Relaxed structures: Fm-3m TiN(100) on R3m InSe(0001)

5 cells of TiN(100) on 3 of InSe(0001), with [001] along [1-210]; the film is strained by −1.2% and −5.0% in the plane and +1.3% along its normal. The learned potential PET-MAD placed the film on the substrate, for up to three pairs of terminations. DFT then relaxed up to 6 Å on each side of the interface, with the rest of the substrate held and the rest of the film rigid, and the same atoms of each slab alone.

The strained slab of Fm-3m TiN(100) alone (30 N and 30 Ti atoms), relaxed in r2SCAN+rVV10:
60
Lattice="4.022 0 0 -2.011 10.4495 0 0 0 24" pbc="T T F"
N 2.084 0.942 6.57
N 0.073 3.032 6.57
N 2.084 5.122 6.57
N 0.073 7.211 6.57
N 2.084 9.301 6.57
Ti 0.073 0.942 6.761
Ti 2.084 3.031 6.761
Ti 0.073 5.121 6.761
Ti 2.084 7.211 6.761
Ti 0.073 9.301 6.761
N 0.073 0.942 8.767
Ti 2.084 0.942 8.802
Ti 0.073 3.031 8.802
N 2.084 3.032 8.767
N 0.073 5.122 8.767
Ti 2.084 5.121 8.802
Ti 0.073 7.211 8.802
N 2.084 7.211 8.767
N 0.073 9.301 8.767
Ti 2.084 9.301 8.802
Ti 0.073 0.942 10.875
N 2.084 0.942 10.945
N 0.073 3.032 10.945
Ti 2.084 3.032 10.875
Ti 0.073 5.122 10.875
N 2.084 5.122 10.945
N 0.073 7.211 10.945
Ti 2.084 7.211 10.875
Ti 0.073 9.301 10.875
N 2.084 9.301 10.945
N 0.073 0.942 13.055
Ti 2.084 0.942 13.086
Ti 0.073 3.032 13.086
N 2.084 3.031 13.055
N 0.073 5.121 13.055
Ti 2.084 5.122 13.086
Ti 0.073 7.212 13.086
N 2.084 7.211 13.055
N 0.073 9.301 13.055
Ti 2.084 9.302 13.086
Ti 0.07 0.94 15.185
N 2.082 0.94 15.207
N 0.072 3.03 15.207
Ti 2.081 3.029 15.185
Ti 0.07 5.119 15.185
N 2.082 5.12 15.207
N 0.071 7.209 15.207
Ti 2.081 7.209 15.185
Ti 0.07 9.299 15.185
N 2.083 9.299 15.207
Ti 2.083 0.94 17.219
Ti 0.072 3.03 17.219
Ti 2.083 5.119 17.219
Ti 0.072 7.209 17.219
Ti 2.083 9.299 17.219
N 0.072 0.943 17.44
N 2.083 3.032 17.44
N 0.072 5.122 17.44
N 2.083 7.212 17.44
N 0.072 9.302 17.44
